Relaxed structures from a DFT study of these cases:
- the reaction Zr(acnac)* + Hacnac(g) → Zr(acnac)2* + H* (on O) (acnac = 4-iminopent-2-en-2-olate) at a top Zr atom (originally bonded to 6 O) on bare monoclinic ZrO2(-111)
- a top Zr atom (originally bonded to 6 O) carrying 1 acnac (the surface has 1 H on its O atoms; acnac = 4-iminopent-2-en-2-olate) on bare monoclinic ZrO2(-111)
- a top Zr atom (originally bonded to 6 O) carrying 2 acnac (the surface has 2 H on its O atoms; acnac = 4-iminopent-2-en-2-olate) on bare monoclinic ZrO2(-111)

They can include metastable forms and reference structures, such as a clean host or a free molecule. Learned potentials proposed many of the starting structures, and made any amorphous part.

A slab (C10H18N2O74Zr36), relaxed in r2SCAN+rVV10 with the first 36 atoms held:
140
Lattice="11.9703 0 0 -4.9808 11.1149 0 0 0 27.5" pbc="T T F"
O 8.003 3.232 6
O 2.352 6.937 6
O -3.298 10.642 6
O 10.682 0.442 6.446
O 5.031 4.147 6.446
O -0.619 7.852 6.446
O 4.436 0.532 6.537
O -1.214 4.237 6.537
O 5.106 7.942 6.537
O 8.232 0.659 6.926
Zr 9.528 2.347 6.899
O 2.582 4.364 6.926
Zr 3.877 6.052 6.899
O -3.069 8.069 6.926
Zr -1.773 9.757 6.899
O 1.8 2.027 7.142
O 8.12 5.732 7.142
O 2.47 9.437 7.142
Zr 3.832 2.599 7.155
Zr -1.819 6.304 7.155
Zr 4.501 10.009 7.155
Zr 6.307 0.128 7.431
Zr 0.589 0.353 7.428
Zr 0.657 3.833 7.431
Zr 6.909 4.058 7.428
Zr 6.976 7.538 7.431
Zr 1.258 7.763 7.428
O 5.876 2.143 7.948
O 0.226 5.848 7.948
O 6.546 9.553 7.948
O -0.562 2.257 8.149
O 5.758 5.962 8.149
O 0.108 9.667 8.149
O 8.593 3.098 8.498
O 2.943 6.803 8.498
O -2.708 10.508 8.498
O 3.782 2.986 9.12
O -1.889 6.635 9.128
O 4.433 10.37 9.152
O 6.706 0.197 9.516
O 1.035 3.915 9.513
O 7.355 7.613 9.509
O 0.247 0.313 9.745
O 6.567 4.013 9.739
O 0.924 7.728 9.724
Zr 6.186 9.496 10.048
Zr 5.57 2.066 10.056
Zr -0.1 5.763 10.053
O 4.26 0.47 10.172
O 4.922 7.882 10.234
Zr -0.28 2.309 10.345
O -1.387 4.167 10.282
Zr 6.055 5.994 10.293
Zr 0.4 9.704 10.273
Zr 8.605 3.545 10.538
Zr 2.956 7.301 10.513
Zr -2.672 11.007 10.467
O 9.744 1.713 10.584
O 4.116 5.442 10.619
O -1.568 9.141 10.563
Zr 2.802 3.873 10.728
Zr -2.854 7.551 10.724
Zr 8.432 0.167 10.821
O 1.819 1.895 11.039
O 8.12 5.557 11.1
O 2.465 9.298 11.113
O 7.308 1.981 11.3
O 1.664 5.706 11.27
O -4.006 9.394 11.282
O 4.507 2.913 11.607
O -1.088 6.724 11.595
O 5.242 10.369 11.693
O 6.139 6.558 12.323
O 0.418 10.206 12.291
O -0.227 2.664 12.395
O -2.366 11.04 12.602
O 8.967 3.638 12.734
O 3.261 7.317 12.686
O -3.202 7.448 12.822
O 8.128 0.096 12.94
O 2.484 3.773 12.85
Zr 1.535 1.739 13.191
Zr 7.866 5.441 13.284
Zr 2.12 9.252 13.329
O 6.473 3.925 13.387
Zr -3.619 9.444 13.357
Zr 2.005 5.742 13.499
Zr 4.518 3.299 13.562
O 0.057 5.177 13.568
Zr -1.115 7.044 13.562
O 0.897 7.588 13.579
O 0.298 0.129 13.695
Zr 7.72 2.097 13.717
Zr 5.221 10.737 13.669
O 5.713 1.541 13.768
Zr 5.065 7.281 13.806
O 6.46 8.878 13.948
Zr -0.524 10.975 13.865
Zr -1.217 3.61 14.052
O 9.846 1.597 14.213
O 4.038 5.36 14.244
O -1.753 9.08 14.239
O 3.3 1.721 14.335
O -2.298 5.572 14.285
O 3.976 9.137 14.355
O 0.622 2.656 14.809
O 0.986 10.04 14.798
O 6.634 6.294 14.928
O 8.126 3.633 15.295
H 6.317 5.518 15.402
H 7.07 0.102 15.533
H 1.11 2.974 15.578
N 7.489 1.028 15.689
N 1.688 6.097 15.82
H 2.092 7.035 15.866
O -0.952 4.177 16.117
C 8.145 3.707 16.596
H 9.035 5.647 16.551
C 7.541 1.339 16.948
C 1.611 5.632 17.036
H 11.082 1.791 17.103
C -0.181 3.79 17.068
C 8.398 5.057 17.204
H 7.456 5.596 17.338
C 7.892 2.633 17.414
C 0.996 4.408 17.465
H 1.829 10.513 17.518
C -0.631 2.569 17.825
H 2.736 7.323 17.794
C 7.198 0.303 17.985
H 8.861 4.951 18.185
C 2.249 6.418 18.157
H 10.423 2.796 18.374
H 1.394 4.034 18.402
H 0.126 2.201 18.517
H 7.913 2.797 18.484
H 8.092 0.05 18.562
H 6.461 0.69 18.691
H 2.997 5.797 18.656
H 1.505 6.686 18.91

A slab (C10H18N2O74Zr36), relaxed in r2SCAN+rVV10 with the first 36 atoms held:
140
Lattice="11.9703 0 0 -4.9808 11.1149 0 0 0 27.5" pbc="T T F"
O 8.003 3.232 6
O 2.352 6.937 6
O -3.298 10.642 6
O 10.682 0.442 6.446
O 5.031 4.147 6.446
O -0.619 7.852 6.446
O 4.436 0.532 6.537
O -1.214 4.237 6.537
O 5.106 7.942 6.537
O 8.232 0.659 6.926
Zr 9.528 2.347 6.899
O 2.582 4.364 6.926
Zr 3.877 6.052 6.899
O -3.069 8.069 6.926
Zr -1.773 9.757 6.899
O 1.8 2.027 7.142
O 8.12 5.732 7.142
O 2.47 9.437 7.142
Zr 3.832 2.599 7.155
Zr -1.819 6.304 7.155
Zr 4.501 10.009 7.155
Zr 6.307 0.128 7.431
Zr 0.589 0.353 7.428
Zr 0.657 3.833 7.431
Zr 6.909 4.058 7.428
Zr 6.976 7.538 7.431
Zr 1.258 7.763 7.428
O 5.876 2.143 7.948
O 0.226 5.848 7.948
O 6.546 9.553 7.948
O -0.562 2.257 8.149
O 5.758 5.962 8.149
O 0.108 9.667 8.149
O 8.593 3.098 8.498
O 2.943 6.803 8.498
O -2.708 10.508 8.498
O 3.783 2.987 9.112
O -1.875 6.662 9.147
O 4.44 10.386 9.146
O 6.699 0.195 9.505
O 1.031 3.931 9.512
O 7.381 7.619 9.518
O 0.241 0.315 9.739
O 6.561 4.013 9.749
O 0.929 7.733 9.724
Zr 6.202 9.495 10.043
Zr 5.574 2.056 10.053
Zr -0.131 5.789 10.067
O 4.249 0.468 10.158
O -1.407 4.174 10.235
O 4.927 7.888 10.156
Zr -0.293 2.328 10.32
Zr 6.071 6.001 10.299
Zr 0.39 9.703 10.276
Zr 2.987 7.347 10.486
Zr -2.678 11.011 10.468
O 9.759 1.718 10.621
Zr 8.591 3.568 10.559
O -1.567 9.139 10.602
Zr 2.811 3.857 10.69
O 4.117 5.445 10.652
Zr 8.433 0.166 10.801
Zr -2.835 7.519 10.791
O 1.773 1.904 11.04
O 8.128 5.573 11.109
O 2.457 9.321 11.098
O 7.29 1.958 11.283
O 1.675 5.713 11.269
O -4.005 9.402 11.292
O 4.466 2.863 11.599
O -1.041 6.672 11.689
O 5.227 10.343 11.685
O 6.144 6.634 12.286
O 0.425 10.231 12.292
O -0.197 2.873 12.392
O 3.33 7.395 12.628
O -2.378 11.091 12.601
O 8.933 3.547 12.697
O 2.482 3.784 12.822
O 8.125 0.108 12.932
O -3.178 7.505 12.89
Zr 1.535 1.798 13.209
O 6.421 3.921 13.248
Zr 2.159 5.813 13.298
Zr 2.127 9.259 13.337
Zr -3.632 9.504 13.348
Zr 7.768 5.488 13.389
Zr 4.506 3.319 13.549
O 0.937 7.56 13.522
O 0.272 0.206 13.644
Zr 7.669 2.104 13.663
Zr -1.144 7.14 13.741
Zr 5.193 10.732 13.656
O 5.685 1.566 13.777
Zr 5.187 7.302 13.882
Zr -0.532 11.003 13.852
Zr -1.325 3.502 14.002
O 6.462 8.991 13.985
O -2.219 5.489 14.079
O 9.834 1.606 14.24
O 0.313 5.171 14.158
O 3.941 5.409 14.23
O 3.285 1.745 14.334
O -1.775 9.176 14.267
O 3.969 9.172 14.376
O 6.65 6.34 14.798
O 0.955 10.032 14.803
O 0.533 2.592 14.886
H 0.275 5.205 15.126
O 8.063 3.706 15.186
H 0.303 1.932 15.545
H 7.108 0.129 15.554
N 7.499 1.07 15.665
N -0.593 7.241 15.997
H -0.455 8.253 15.964
O -1.218 4.095 16.096
C 8.077 3.813 16.491
H 8.959 5.755 16.51
C 7.616 1.416 16.911
H 7.264 5.713 16.947
C 8.213 5.186 17.062
C -0.082 6.796 17.121
C -0.56 4.256 17.173
C 7.929 2.735 17.33
C -0.029 5.463 17.623
H 0.586 8.797 17.589
H 2.262 10.517 17.568
H 0.551 2.505 17.665
H 10.768 2.358 17.892
C 7.355 0.399 17.991
C -0.347 3.024 18.017
H 8.486 5.138 18.116
C 0.54 7.812 18.053
H 1.552 7.507 18.329
H 7.971 2.924 18.395
H 6.446 0.657 18.542
H 0.487 5.387 18.573
H 8.174 0.392 18.713
H -0.038 7.879 18.978
H -0.204 3.255 19.072

A slab (C10H18N2O74Zr36), relaxed in r2SCAN+rVV10 with the first 36 atoms held:
140
Lattice="11.9703 0 0 -4.9808 11.1149 0 0 0 27.5" pbc="T T F"
O 8.003 3.232 6
O 2.352 6.937 6
O -3.298 10.642 6
O 10.682 0.442 6.446
O 5.031 4.147 6.446
O -0.619 7.852 6.446
O 4.436 0.532 6.537
O -1.214 4.237 6.537
O 5.106 7.942 6.537
O 8.232 0.659 6.926
Zr 9.528 2.347 6.899
O 2.582 4.364 6.926
Zr 3.877 6.052 6.899
O -3.069 8.069 6.926
Zr -1.773 9.757 6.899
O 1.8 2.027 7.142
O 8.12 5.732 7.142
O 2.47 9.437 7.142
Zr 3.832 2.599 7.155
Zr -1.819 6.304 7.155
Zr 4.501 10.009 7.155
Zr 6.307 0.128 7.431
Zr 0.589 0.353 7.428
Zr 0.657 3.833 7.431
Zr 6.909 4.058 7.428
Zr 6.976 7.538 7.431
Zr 1.258 7.763 7.428
O 5.876 2.143 7.948
O 0.226 5.848 7.948
O 6.546 9.553 7.948
O -0.562 2.257 8.149
O 5.758 5.962 8.149
O 0.108 9.667 8.149
O 8.593 3.098 8.498
O 2.943 6.803 8.498
O -2.708 10.508 8.498
O 3.777 2.972 9.119
O -1.888 6.635 9.128
O 4.431 10.364 9.152
O 6.701 0.191 9.52
O 1.031 3.916 9.509
O 7.355 7.616 9.508
O 0.244 0.307 9.742
O 6.563 4.003 9.745
O 0.928 7.727 9.719
Zr -0.099 5.788 10.03
Zr 6.184 9.486 10.046
Zr 5.571 2.062 10.057
O 4.262 0.463 10.2
O 4.921 7.876 10.227
Zr -0.289 2.298 10.337
O -1.374 4.18 10.316
Zr 6.067 5.985 10.3
Zr 0.389 9.696 10.278
Zr 2.967 7.296 10.521
Zr -2.677 11 10.472
O 9.738 1.711 10.581
Zr 8.603 3.564 10.56
O 4.113 5.434 10.626
O -1.583 9.138 10.55
Zr 2.803 3.863 10.719
Zr -2.868 7.529 10.739
Zr 8.432 0.157 10.816
O 1.796 1.892 11.058
O 8.13 5.563 11.09
O 2.462 9.287 11.124
O 7.306 1.971 11.305
O 1.655 5.694 11.277
O -4.013 9.389 11.291
O 4.489 2.9 11.599
O -1.068 6.756 11.602
O 5.24 10.365 11.688
O 6.139 6.556 12.303
O 0.392 10.11 12.314
O -0.267 2.655 12.4
H 0.057 4.569 12.481
O -2.374 11.037 12.612
O 8.969 3.603 12.749
O 3.247 7.316 12.701
O 2.47 3.762 12.85
O -3.199 7.45 12.84
O 8.121 0.078 12.938
Zr 1.52 1.748 13.221
O 6.461 3.883 13.32
O 0.023 5.038 13.331
Zr 2.123 9.202 13.349
Zr 7.793 5.478 13.425
Zr -3.627 9.461 13.356
Zr 2.12 5.744 13.509
Zr 4.513 3.288 13.558
Zr -1.155 7.087 13.571
O 0.289 0.154 13.707
O 5.694 1.509 13.724
Zr 7.675 2.086 13.66
O 0.889 7.496 13.73
Zr 5.206 10.702 13.665
Zr 5.177 7.243 13.878
O 6.455 8.94 13.939
Zr -0.528 10.956 13.869
Zr -1.348 3.485 14.113
O 4.048 5.332 14.208
O 9.821 1.582 14.267
O 3.298 1.713 14.337
O -2.201 5.569 14.346
O -1.762 9.075 14.253
O 3.977 9.138 14.364
O 0.574 2.676 14.84
O 6.673 6.33 14.815
O 0.985 10.028 14.805
O 8.136 3.668 15.235
H 1.009 3.334 15.399
H 7.082 0.103 15.511
O 1.446 5.333 15.504
N 7.449 1.052 15.66
H 1.554 8.053 16.144
N -1.143 3.745 16.428
C 7.96 3.79 16.53
C 1.081 6.01 16.55
H 8.904 5.699 16.665
H 2.925 7.071 16.685
H 10.309 2.932 16.763
C 1.859 7.262 16.837
C 7.406 1.401 16.906
H 7.172 5.725 16.851
C 8.069 5.161 17.113
C 7.67 2.727 17.35
C -0.736 4.448 17.444
C 0.079 5.628 17.416
H 1.784 10.549 17.5
H 1.7 7.624 17.852
C 7.029 0.389 17.954
H 8.175 5.114 18.195
H 0.014 6.226 18.317
H 7.553 2.931 18.407
H 6.186 0.75 18.547
H 7.863 0.237 18.645
H 10.058 3.257 18.815
C -1.127 4.012 18.836
H -0.252 3.603 19.348
H -1.469 4.866 19.422

A slab (C10H18N2O74Zr36), relaxed in r2SCAN+rVV10 with the first 36 atoms held:
140
Lattice="11.9703 0 0 -4.9808 11.1149 0 0 0 27.5" pbc="T T F"
O 8.003 3.232 6
O 2.352 6.937 6
O -3.298 10.642 6
O 10.682 0.442 6.446
O 5.031 4.147 6.446
O -0.619 7.852 6.446
O 4.436 0.532 6.537
O -1.214 4.237 6.537
O 5.106 7.942 6.537
O 8.232 0.659 6.926
Zr 9.528 2.347 6.899
O 2.582 4.364 6.926
Zr 3.877 6.052 6.899
O -3.069 8.069 6.926
Zr -1.773 9.757 6.899
O 1.8 2.027 7.142
O 8.12 5.732 7.142
O 2.47 9.437 7.142
Zr 3.832 2.599 7.155
Zr -1.819 6.304 7.155
Zr 4.501 10.009 7.155
Zr 6.307 0.128 7.431
Zr 0.589 0.353 7.428
Zr 0.657 3.833 7.431
Zr 6.909 4.058 7.428
Zr 6.976 7.538 7.431
Zr 1.258 7.763 7.428
O 5.876 2.143 7.948
O 0.226 5.848 7.948
O 6.546 9.553 7.948
O -0.562 2.257 8.149
O 5.758 5.962 8.149
O 0.108 9.667 8.149
O 8.593 3.098 8.498
O 2.943 6.803 8.498
O -2.708 10.508 8.498
O 3.772 2.969 9.122
O -1.887 6.649 9.124
O 4.439 10.387 9.148
O 6.702 0.201 9.522
O 1.035 3.901 9.5
O 7.349 7.622 9.506
O 0.24 0.305 9.714
O 6.562 4.007 9.746
O 0.927 7.727 9.729
Zr -0.107 5.779 10.047
Zr 6.178 9.479 10.047
Zr 5.575 2.07 10.061
O 4.261 0.471 10.195
Zr -0.295 2.275 10.242
O 4.908 7.879 10.211
O -1.384 4.17 10.254
Zr 6.061 5.994 10.297
Zr 0.394 9.701 10.28
Zr 2.956 7.291 10.531
Zr -2.671 11.006 10.476
O 9.771 1.722 10.638
Zr 8.607 3.587 10.575
O 4.109 5.432 10.625
O -1.574 9.147 10.559
Zr 2.802 3.866 10.727
Zr -2.865 7.542 10.734
Zr 8.433 0.16 10.82
O 1.749 1.885 11.073
O 8.115 5.58 11.078
O 2.474 9.299 11.112
O 7.323 1.985 11.305
O 1.643 5.679 11.274
O -4.008 9.405 11.28
O 4.48 2.896 11.608
O -1.083 6.745 11.594
O 5.234 10.359 11.68
O 6.129 6.601 12.294
O 0.414 10.138 12.31
O -0.222 2.861 12.377
H 0.1 3.796 12.405
O -2.344 11.052 12.614
O 3.209 7.313 12.699
O 8.971 3.679 12.763
O -3.194 7.468 12.829
O 8.126 0.09 12.934
O 2.445 3.747 12.852
Zr 1.582 1.751 13.256
O 6.463 3.903 13.318
Zr 2.137 9.204 13.34
Zr 7.76 5.521 13.42
Zr -3.617 9.465 13.354
O -0.041 5.118 13.492
Zr 2.02 5.731 13.53
O 0.278 0.205 13.595
Zr 4.524 3.316 13.567
Zr -1.137 7.04 13.576
Zr 7.708 2.107 13.66
O 0.885 7.534 13.733
Zr 5.21 10.741 13.655
O 5.71 1.535 13.764
Zr 5.138 7.261 13.872
Zr -0.503 10.953 13.88
O 6.469 8.977 13.963
O 9.855 1.638 14.184
Zr -1.377 3.666 14.204
O 4.025 5.333 14.169
O -1.758 9.098 14.255
O 3.983 9.149 14.35
O 3.303 1.72 14.367
O -2.307 5.635 14.426
O 0.541 2.695 14.827
O 6.623 6.343 14.815
O 1.008 10.036 14.807
O 8.167 3.649 15.259
H 0.999 3.285 15.44
H 7.152 0.083 15.489
N 7.517 1.03 15.648
O 1.554 5.387 15.599
H 1.532 8.136 16.166
N -1.109 3.823 16.49
C 7.972 3.762 16.555
C 1.131 6.084 16.603
H 8.887 5.682 16.733
H 2.937 7.215 16.726
H 10.352 3.007 16.83
H 7.149 5.688 16.823
C 7.465 1.36 16.898
C 1.864 7.368 16.873
C 8.036 5.134 17.138
C 7.701 2.687 17.363
C -0.704 4.539 17.501
C 0.111 5.713 17.459
H 1.884 10.488 17.464
C 7.096 0.33 17.931
H 1.688 7.741 17.881
H 8.082 5.093 18.225
H 0.033 6.327 18.348
H 7.568 2.877 18.42
H 6.232 0.665 18.511
H 7.92 0.195 18.637
H 10.101 3.338 18.874
C -1.116 4.125 18.893
H -0.243 3.774 19.448
H -1.515 4.983 19.437
